Relaxed structures from a DFT study of these cases:
- an O vacancy with added 2 H near the interface of amorphous HfO2 on amorphous InGaZnO4
- an O vacancy near the interface of amorphous HfO2 on amorphous InGaZnO4

They can include metastable forms and reference structures, such as a clean host or a free molecule. Learned potentials proposed many of the starting structures, and made any amorphous part.

A periodic cell (Ga20H2Hf40In20O159Zn20, charge +2), relaxed in r2SCAN:
261
Lattice="11 0 0 0 11 0 0 0 26.3517" pbc="T T T"
O 7.919 1.026 0.035
O 6.083 8.381 0.081
In 1.736 9.291 0.25
O 4.385 5.694 0.415
O 5.207 0.073 0.458
Ga 0.854 4.319 0.718
O 3.464 8.254 0.65
O 10.341 5.558 0.804
In 9.557 2.117 0.92
Zn 5.228 2.016 0.996
O 0.225 7.925 1.102
O 7.653 9.773 1.503
Zn 6.985 7.487 1.585
O 7.189 5.422 1.655
In 4.849 9.562 1.816
In 1.891 1.025 1.93
In 9.709 9.537 1.856
O 0.751 10.274 1.853
Zn 7.266 0.588 2.034
O 0.753 2.823 1.984
O 1.831 5.362 1.974
O 3.663 2.143 2.201
Ga 9.003 5.505 2.2
In 3.648 6.587 2.188
O 6.642 2.424 2.321
O 8.799 7.453 2.277
Ga 0.678 6.782 2.49
O 9.237 3.662 2.633
O 9.257 0.85 2.66
O 5.364 7.743 2.766
O 3.212 10.433 2.836
Zn 2.957 3.767 2.896
Zn 6.2 4.21 2.89
O 2.014 7.834 3.127
O 4.51 4.894 3.446
O 5.859 10.861 3.381
O 10.463 5.931 3.612
Ga 1.622 9.615 3.593
Zn 4.235 0.924 3.716
Zn 8.144 2.437 3.812
In 0.109 3.849 3.783
O 10.344 9.294 3.927
O 1.238 0.615 4.099
O 7.657 6.009 4.48
In 9.122 7.61 4.496
In 10.204 0.388 4.6
O 2.001 4.004 4.582
In 5.78 7.203 4.741
Ga 6.848 10.389 4.83
O 6.775 3.287 4.981
O 3.667 6.828 4.972
O 7.294 8.66 4.981
O 8.178 0.693 5.218
O 10.232 2.644 5.202
O 3.738 1.736 5.386
In 3.656 4.81 5.543
O 2.051 9.441 5.459
Ga 7.273 4.829 5.833
Zn 5.44 2.172 6.015
In 2.02 0.651 6.11
Ga 2.989 8.018 6.149
O 5.986 0.098 6.317
O 5.649 5.603 6.301
O 9.943 7.559 6.444
O 10.964 10.803 6.52
O 4.751 8.492 6.707
Zn 0.39 8.863 6.752
Ga 10.665 3.087 6.935
Ga 7.751 0.997 7.063
O 8.371 4.934 7.314
O 0.096 4.798 7.443
O 1.815 7.482 7.449
Ga 9.791 6.136 7.542
Ga 4.881 10.162 7.46
O 3.286 4.514 7.576
O 1.006 1.96 7.659
O 6.466 2.272 7.651
Zn 5.559 6.979 7.685
O 3.158 10.772 7.73
O 9.208 2.207 7.751
Zn 1.762 5.646 8.086
O 8.485 10.656 8.093
In 10.406 0.474 8.494
O 7.208 7.301 8.634
In 7.807 3.516 8.814
O 0.614 9.644 8.864
O 5.765 10.421 9.033
Zn 2.001 2.341 9.232
Ga 4.22 4.551 9.228
O 4.508 6.487 9.237
In 7.581 9.213 9.216
O 10.236 6.734 9.297
Ga 2.403 10.058 9.283
Zn 5.513 1.415 9.382
O 3.927 2.693 9.579
O 6.121 4.517 9.88
Ga 10.911 8.377 10.023
O 3.662 8.942 10.018
O 2.451 5.403 10.124
O 7.198 1.998 10.18
O 2.193 0.534 10.342
O 10.069 1.041 10.507
In 6.324 6.623 10.469
Ga 3.175 7.165 10.529
O 8.941 4.039 10.559
O 9.296 9.107 10.567
Ga 9.639 5.734 10.736
O 1.157 2.833 10.967
O 1.41 7.935 11.015
O 6.538 8.776 11.088
Ga 4.972 9.848 11.092
O 5.182 0.668 11.297
In 8.216 0.674 11.337
Zn 0.671 0.639 11.589
In 3.503 1.798 11.587
Zn 6.92 3.411 11.56
Ga 1.742 4.444 11.634
O 8.17 6.496 11.565
O 0.028 5.263 11.832
O 4.609 6.699 11.896
O 3.483 3.848 12.146
In 10.049 3.14 12.209
In 8.619 8.595 12.518
H 6.024 4.453 12.566
O 0.319 9.984 12.557
O 7.975 2.253 12.823
O 4.29 9.394 12.764
Ga 4.522 5.129 12.858
Ga 1.079 8.342 12.891
O 8.044 10.587 13.046
O 10.38 7.531 13.236
O 2.744 1.015 13.348
O 10.922 1.629 13.326
Zn 7.895 5.91 13.414
O 1.998 6.731 13.385
Zn 5.568 8.158 13.401
O 1.248 4 13.593
O 9.436 4.536 13.783
O 7.35 7.723 13.901
Hf 0.148 5.753 14.007
Zn 3.304 10.302 14.116
Zn 10.544 10.779 14.059
Hf 1.61 2.236 14.474
Hf 7.61 1.049 14.612
O 6.962 4.871 14.685
O 4.165 5.395 14.656
O 1.856 8.892 14.722
O 5.883 2.366 15.237
Hf 2.913 7.146 15.235
O 4.749 8.014 15.209
O 9.189 0.034 15.383
O 0.897 0.36 15.584
O 9.843 6.113 15.633
O 8.712 2.457 15.684
O 3.26 2.585 15.723
H 7.675 8.029 15.711
O 6.341 10.892 15.726
Hf 5.387 4.234 15.77
Hf 8.637 4.459 15.81
O 1.412 5.815 15.768
O 3.812 10.496 16.017
O 0.65 2.847 16.216
Hf 4.726 1.212 16.554
Hf 10.236 1.338 16.612
Hf 5.527 9.22 16.605
O 7.486 8.276 16.654
Hf 1.267 9.655 16.753
O 6.963 4.881 17.107
O 2.592 8.031 17.097
O 10.776 8.17 17.118
Hf 0.098 6.149 17.279
Hf 2.239 3.32 17.486
O 4.377 4.148 17.53
O 9.873 4.473 17.483
O 10.502 10.621 17.756
O 5.113 7.578 17.922
O 5.991 1.604 18.06
Hf 9.076 8.901 18.096
O 3.481 1.872 18.214
O 2.198 10.327 18.335
O 9.452 1.936 18.361
O 1.699 5.09 18.374
Hf 6.565 6.351 18.401
O 5.059 10.087 18.443
O 7.957 10.468 18.593
O 1.097 2.357 18.866
Hf 3.5 8.613 19.023
O 8.2 7.269 19.077
Hf 5.181 3.17 19.251
Hf 10.209 3.638 19.326
O 10.594 6.109 19.312
Hf 9.685 0.393 19.706
O 5.728 5.253 19.735
O 1.674 7.858 19.723
Hf 6.363 0.302 19.777
Hf 2.555 0.829 19.76
O 9.996 9.128 19.89
O 6.856 2.514 20.223
O 8.637 4.643 20.181
Hf 1.402 5.874 20.308
O 4.593 1.321 20.401
O 0.566 0.195 20.605
O 4.272 7.583 20.605
O 3.058 9.97 20.615
O 9.771 2.207 20.813
O 4.037 3.817 20.787
O 0.483 4.134 20.881
Hf 9.27 6.493 20.876
O 8.127 0.203 20.98
Hf 0.756 9.154 21.083
O 6.027 9.877 21.394
O 2.313 1.954 21.487
Hf 4.639 5.704 21.62
Hf 7.701 3.547 21.73
O 0.129 7.021 21.693
O 8.004 7.741 21.81
Hf 0.443 2.258 21.968
O 2.542 5.955 21.955
O 6.537 5.177 22.197
Hf 4.218 9.214 22.254
Hf 4.175 2.334 22.363
Hf 7.939 9.709 22.367
O 10.123 9.535 22.536
O 2.099 8.685 22.579
O 8.96 5.367 22.66
O 4.095 0.211 22.839
O 6.245 2.466 22.87
O 5.109 7.342 23.047
O 4.174 4.286 23.215
O 8.831 2.791 23.274
Hf 1.55 6.951 23.441
O 0.632 0.788 23.477
Hf 7.242 6.663 23.5
O 0.501 3.389 23.597
O 8.53 0.037 23.996
O 7.244 8.713 24.052
O 3.305 2.1 24.323
Hf 9.715 4.376 24.365
Hf 10.417 10.385 24.387
Hf 7.367 1.959 24.548
O 0.107 5.995 24.537
O 4.006 9.235 24.476
O 6.146 0.296 24.557
O 2.965 6.33 24.68
Hf 4.154 0.21 24.876
O 5.924 5.83 24.869
O 0.633 8.597 24.875
Hf 1.233 2.009 25.05
O 8.565 6.294 25.064
Hf 3.985 4.324 25.191
Hf 4.609 7.395 25.31
O 8.216 3.604 25.565
O 5.556 3.072 25.748
Hf 10.174 7.242 25.828
Hf 7.292 9.993 25.759
O 10.813 0.732 25.935
O 10.731 3.273 25.933
O 9.301 9.189 25.868
O 2.253 3.665 26.029
O 2.406 0.351 26.118
Zn 6.795 4.748 26.248

A periodic cell (Ga20H2Hf40In20O159Zn20, charge +4), relaxed in r2SCAN:
261
Lattice="11 0 0 0 11 0 0 0 26.3517" pbc="T T T"
O 7.888 1.017 0.056
O 6.072 8.374 0.119
In 1.738 9.29 0.269
O 4.395 5.689 0.436
O 5.211 0.057 0.467
Ga 0.865 4.337 0.743
O 3.457 8.247 0.681
O 10.336 5.56 0.796
In 9.502 2.143 0.912
Zn 5.238 2.005 1.004
O 0.216 7.921 1.139
O 7.648 9.76 1.539
Zn 6.97 7.482 1.623
O 7.189 5.419 1.671
In 4.852 9.549 1.841
In 1.895 1.033 1.922
In 9.703 9.514 1.878
O 0.751 10.273 1.875
O 0.832 2.87 2.04
O 1.831 5.386 2.005
Zn 7.269 0.571 2.075
O 3.671 2.15 2.208
Ga 9.014 5.497 2.183
In 3.659 6.564 2.215
O 6.651 2.408 2.34
O 8.778 7.429 2.324
Ga 0.687 6.799 2.541
O 9.25 3.663 2.625
O 9.248 0.869 2.679
O 5.353 7.726 2.819
O 3.222 10.457 2.838
Zn 2.901 3.758 2.911
Zn 6.193 4.19 2.851
O 2.035 7.831 3.185
O 5.856 10.85 3.41
O 4.516 4.818 3.46
O 10.46 5.925 3.636
Ga 1.647 9.628 3.574
Zn 4.258 0.96 3.712
Zn 8.172 2.438 3.825
In 0.099 3.848 3.811
O 10.323 9.256 3.951
O 1.232 0.611 4.105
In 9.091 7.567 4.523
In 10.196 0.348 4.59
O 7.616 5.954 4.595
O 1.981 4.014 4.658
In 5.777 7.123 4.788
Ga 6.845 10.333 4.84
O 3.691 6.687 4.998
O 7.267 8.603 5.029
O 6.82 3.194 5.054
O 10.183 2.6 5.176
O 8.188 0.594 5.268
O 3.753 1.801 5.4
O 2.104 9.448 5.431
In 3.741 4.623 5.561
Ga 7.245 4.741 5.921
Zn 5.493 2.079 6.038
Ga 2.995 7.977 6.039
In 2.045 0.61 6.072
O 5.966 0.033 6.332
O 5.592 5.445 6.423
O 9.877 7.504 6.497
O 10.967 10.722 6.508
O 4.733 8.378 6.741
Zn 0.358 8.795 6.706
Ga 10.628 2.997 6.912
Ga 7.77 0.919 7.09
O 1.78 7.421 7.303
O 0.025 4.735 7.357
O 8.309 4.865 7.432
Ga 4.875 10.066 7.446
O 1.022 1.9 7.594
Zn 1.732 5.566 7.551
Ga 9.724 6.07 7.58
O 6.477 2.181 7.716
O 3.208 4.382 7.727
O 3.167 10.716 7.715
O 9.21 2.12 7.762
Zn 5.438 6.857 7.784
O 8.457 10.591 8.186
In 10.434 0.372 8.45
O 7.081 7.148 8.762
O 0.629 9.514 8.846
In 7.813 3.412 8.915
Zn 2.214 2.195 9.019
O 5.736 10.298 9.042
In 7.535 9.073 9.197
Ga 2.421 9.924 9.241
O 10.217 6.651 9.336
Zn 5.56 1.259 9.359
Ga 4.231 4.458 9.362
O 4.387 6.357 9.36
O 4.034 2.597 9.64
Ga 10.912 8.292 10.027
O 3.679 8.845 10.04
O 6.088 4.396 10.097
O 7.218 1.869 10.226
O 2.247 0.403 10.27
O 10.117 1.006 10.418
O 9.103 3.945 10.494
O 9.289 9.049 10.561
In 6.281 6.499 10.655
Ga 3.223 7.134 10.713
Ga 9.511 5.701 10.76
O 1.508 2.646 10.858
O 2.878 5.171 10.989
O 1.403 7.81 11.049
O 6.529 8.73 11.136
Ga 4.951 9.79 11.135
In 8.312 0.505 11.23
O 5.196 0.606 11.341
Zn 0.693 0.694 11.486
Ga 1.389 4.264 11.545
In 3.455 1.682 11.557
Zn 6.357 3.015 11.612
O 8.125 6.405 11.691
O 10.903 5.229 11.922
O 4.621 6.637 12.114
In 9.585 3.138 12.384
In 8.492 8.45 12.433
O 0.461 10.075 12.538
O 4.618 3.455 12.604
O 4.134 9.342 12.756
O 7.725 2.25 12.867
Ga 1.15 8.425 12.902
Ga 3.509 5.263 12.953
O 8.294 10.6 13.032
O 10.921 1.778 13.2
O 10.426 7.617 13.286
O 2.775 1.04 13.397
O 1.852 4.074 13.392
O 2.081 6.734 13.411
Zn 5.367 8.021 13.446
H 4.772 3.01 13.465
H 7.226 5.318 13.591
O 7.202 8.02 13.931
Zn 10.444 10.835 13.921
Hf 0.11 5.869 14.002
O 9.784 4.332 14.085
Zn 3.32 10.318 14.18
Hf 1.583 2.235 14.456
O 7.072 5.056 14.508
Hf 7.591 1.025 14.625
O 4.044 5.471 14.745
O 1.818 8.897 14.758
O 5.789 2.509 15.18
O 4.684 8.079 15.304
O 9.204 0.078 15.374
Hf 2.87 7.228 15.386
Zn 8.185 7.488 15.372
O 0.861 0.415 15.555
O 9.684 6.329 15.621
O 8.589 2.459 15.737
O 3.152 2.594 15.725
Hf 5.385 4.386 15.732
O 1.272 5.854 15.726
O 6.303 10.978 15.728
Hf 8.688 4.459 15.813
O 3.803 10.565 16.068
O 0.587 2.907 16.154
Hf 4.678 1.323 16.553
Hf 10.207 1.389 16.629
Hf 5.553 9.289 16.68
Hf 1.166 9.743 16.791
O 6.968 5.12 16.929
O 7.398 8.302 16.923
O 10.639 8.259 17.143
O 2.369 8.006 17.179
Hf 0.105 6.283 17.346
O 4.426 4.138 17.444
O 9.909 4.58 17.422
Hf 2.167 3.366 17.471
O 10.486 10.708 17.785
O 4.961 7.592 17.911
O 5.941 1.635 18.058
O 3.433 1.955 18.233
Hf 8.988 8.949 18.231
O 2.172 10.376 18.334
O 9.411 2.027 18.365
O 1.695 5.173 18.353
Hf 6.519 6.479 18.387
O 5.07 10.079 18.511
O 7.942 10.579 18.638
O 1.027 2.41 18.814
Hf 3.442 8.647 19.064
O 8.151 7.297 19.203
Hf 5.158 3.207 19.256
Hf 10.187 3.711 19.33
O 10.565 6.135 19.33
Hf 9.651 0.486 19.738
O 5.71 5.281 19.662
Hf 6.337 0.344 19.839
Hf 2.533 0.868 19.782
O 1.618 7.91 19.764
O 9.957 9.218 19.96
O 6.823 2.536 20.227
O 8.611 4.663 20.184
O 4.558 1.353 20.41
Hf 1.39 5.921 20.351
O 0.541 0.262 20.626
O 4.242 7.615 20.617
O 3.032 10.018 20.633
O 9.743 2.286 20.832
O 4.028 3.859 20.793
O 0.476 4.17 20.872
Hf 9.244 6.494 20.937
O 8.115 0.26 21.038
Hf 0.718 9.215 21.147
O 6.02 9.908 21.424
O 2.289 2.012 21.486
Hf 4.631 5.729 21.628
Hf 7.694 3.555 21.75
O 0.112 7.038 21.718
O 8.021 7.769 21.872
Hf 0.421 2.289 21.997
O 2.533 5.986 21.98
O 6.532 5.212 22.171
Hf 4.201 9.239 22.282
Hf 4.158 2.366 22.381
Hf 7.932 9.742 22.412
O 2.088 8.714 22.602
O 10.126 9.558 22.583
O 8.941 5.357 22.685
O 4.07 0.234 22.854
O 6.228 2.489 22.876
O 5.098 7.359 23.059
O 4.168 4.314 23.222
O 8.801 2.811 23.318
O 0.614 0.817 23.497
Hf 7.223 6.682 23.524
Hf 1.542 6.977 23.478
O 0.485 3.418 23.619
O 8.523 0.047 24.032
O 7.219 8.728 24.085
O 3.3 2.127 24.337
Hf 9.706 4.385 24.411
Hf 10.406 10.41 24.437
O 0.091 6.015 24.546
O 3.998 9.249 24.497
O 6.134 0.304 24.56
Hf 7.331 1.978 24.581
O 2.956 6.345 24.708
Hf 4.145 0.226 24.892
O 5.906 5.827 24.875
O 0.628 8.609 24.906
Hf 1.229 2.03 25.071
O 8.55 6.296 25.087
Hf 3.987 4.333 25.203
Hf 4.601 7.406 25.335
O 8.231 3.59 25.642
O 5.566 3.065 25.748
Hf 10.166 7.252 25.849
Hf 7.269 10.002 25.79
O 9.291 9.197 25.901
O 10.808 0.755 25.971
O 10.743 3.281 25.97
O 2.255 3.685 26.044
O 2.397 0.364 26.131
Zn 6.796 4.767 26.254
